Relaxed structures: Fd-3m Si(110) on Pm-3m K3AuO(110)

2 cells of Si(110) on 1 of K3AuO(110), with [001] along [001]; the film is strained by −4.5% and −4.5% in the plane and +3.1% along its normal. The learned potential PET-MAD placed the film on the substrate, for up to three pairs of terminations. DFT then relaxed up to 6 Å on each side of the interface, with the rest of the substrate held and the rest of the film rigid, and the same atoms of each slab alone.

The interface (Au6H4K18O6Si48), relaxed in r2SCAN+rVV10:
82
Lattice="5.1855 0 0 0 7.3334 0 0 0 60.48" pbc="T T F"
K 2.588 2.063 7.136
O 2.59 0.08 8.529
K 0.002 6.961 8.5
Au 5.181 3.418 8.774
K 2.59 5.343 10.191
K 2.592 1.646 10.579
Au 0 0 12.206
K 0 3.667 12.206
O 2.593 3.667 12.206
K 2.593 1.833 14.039
K 2.593 5.5 14.039
K 0 0 15.872
O 2.593 0 15.872
Au 0 3.667 15.872
K 2.593 1.833 17.706
K 2.593 5.5 17.706
Au 0 0 19.539
K 0 3.667 19.539
O 2.593 3.667 19.539
K 2.593 1.833 21.372
K 2.593 5.5 21.372
Au 0.002 3.656 23.046
K 0.024 0.129 23.185
O 2.619 0.04 23.265
K 2.597 5.215 24.711
K 2.656 1.49 25.516
O 2.617 3.764 26.691
Au 0.1 7.085 26.969
K 0.027 3.403 27.059
K 2.641 5.274 28.629
Si 4.933 0.57 29.177
Si 1.514 1.981 29.907
Si 0.028 6.155 30.627
Si 0.278 3.829 30.839
Si 2.324 1.369 32.056
Si 3.52 6.711 32.188
Si 3.696 3.222 32.311
Si 2.028 4.872 32.269
Si 1.057 1.308 34.141
Si 4.754 6.845 34.216
Si 4.838 3.136 34.315
Si 0.944 5.013 34.31
Si 2.208 1.323 36.237
Si 3.569 3.157 36.237
Si 2.208 4.989 36.237
Si 3.569 6.824 36.237
Si 0.977 1.324 38.217
Si 4.801 3.156 38.217
Si 0.977 4.99 38.217
Si 4.801 6.823 38.217
Si 2.208 1.323 40.197
Si 3.569 3.157 40.197
Si 2.208 4.989 40.197
Si 3.569 6.824 40.197
Si 0.977 1.324 42.176
Si 4.801 3.156 42.176
Si 0.977 4.99 42.176
Si 4.801 6.823 42.176
Si 2.208 1.323 44.156
Si 3.569 3.157 44.156
Si 2.208 4.989 44.156
Si 3.569 6.824 44.156
Si 0.977 1.324 46.136
Si 4.801 3.156 46.136
Si 0.977 4.99 46.136
Si 4.801 6.823 46.136
Si 2.209 1.327 48.108
Si 3.567 3.16 48.108
Si 2.209 4.993 48.108
Si 3.567 6.827 48.108
Si 0.98 1.328 50.081
Si 4.794 3.162 50.083
Si 0.98 4.995 50.081
Si 4.794 6.828 50.083
Si 2.204 1.331 52.063
Si 3.568 3.165 52.063
Si 2.204 4.998 52.063
Si 3.568 6.832 52.063
H 1.258 1.332 53.218
H 4.513 3.168 53.219
H 1.258 4.998 53.218
H 4.513 6.834 53.219

The strained slab of Fd-3m Si(110) alone (H4Si48), relaxed in r2SCAN+rVV10:
52
Lattice="5.1855 0 0 0 7.3334 0 0 0 38.4" pbc="T T F"
Si 4.626 3.446 7.556
Si 4.626 7.112 7.556
Si 0.611 1.613 8.35
Si 0.611 5.279 8.35
Si 3.727 3.44 9.788
Si 3.727 7.107 9.788
Si 2.33 1.607 9.898
Si 2.33 5.274 9.898
Si 4.912 3.44 11.828
Si 4.912 7.106 11.828
Si 1.104 1.606 11.889
Si 1.104 5.273 11.889
Si 2.348 1.603 13.847
Si 3.709 3.438 13.847
Si 2.348 5.27 13.847
Si 3.709 7.104 13.847
Si 1.117 1.604 15.827
Si 4.941 3.437 15.827
Si 1.117 5.271 15.827
Si 4.941 7.103 15.827
Si 2.348 1.603 17.807
Si 3.709 3.438 17.806
Si 2.348 5.27 17.807
Si 3.709 7.104 17.806
Si 1.117 1.604 19.786
Si 4.941 3.437 19.786
Si 1.117 5.271 19.786
Si 4.941 7.103 19.786
Si 2.348 1.603 21.766
Si 3.709 3.438 21.766
Si 2.348 5.27 21.766
Si 3.709 7.104 21.766
Si 1.117 1.604 23.745
Si 4.941 3.437 23.746
Si 1.117 5.271 23.745
Si 4.941 7.103 23.746
Si 2.35 1.607 25.718
Si 3.707 3.441 25.718
Si 2.35 5.274 25.718
Si 3.707 7.107 25.718
Si 1.12 1.609 27.691
Si 4.934 3.442 27.692
Si 1.12 5.275 27.691
Si 4.934 7.109 27.692
Si 2.344 1.612 29.673
Si 3.708 3.446 29.673
Si 2.344 5.279 29.673
Si 3.708 7.113 29.673
H 1.398 1.612 30.828
H 4.653 3.448 30.828
H 1.398 5.279 30.828
H 4.653 7.115 30.828
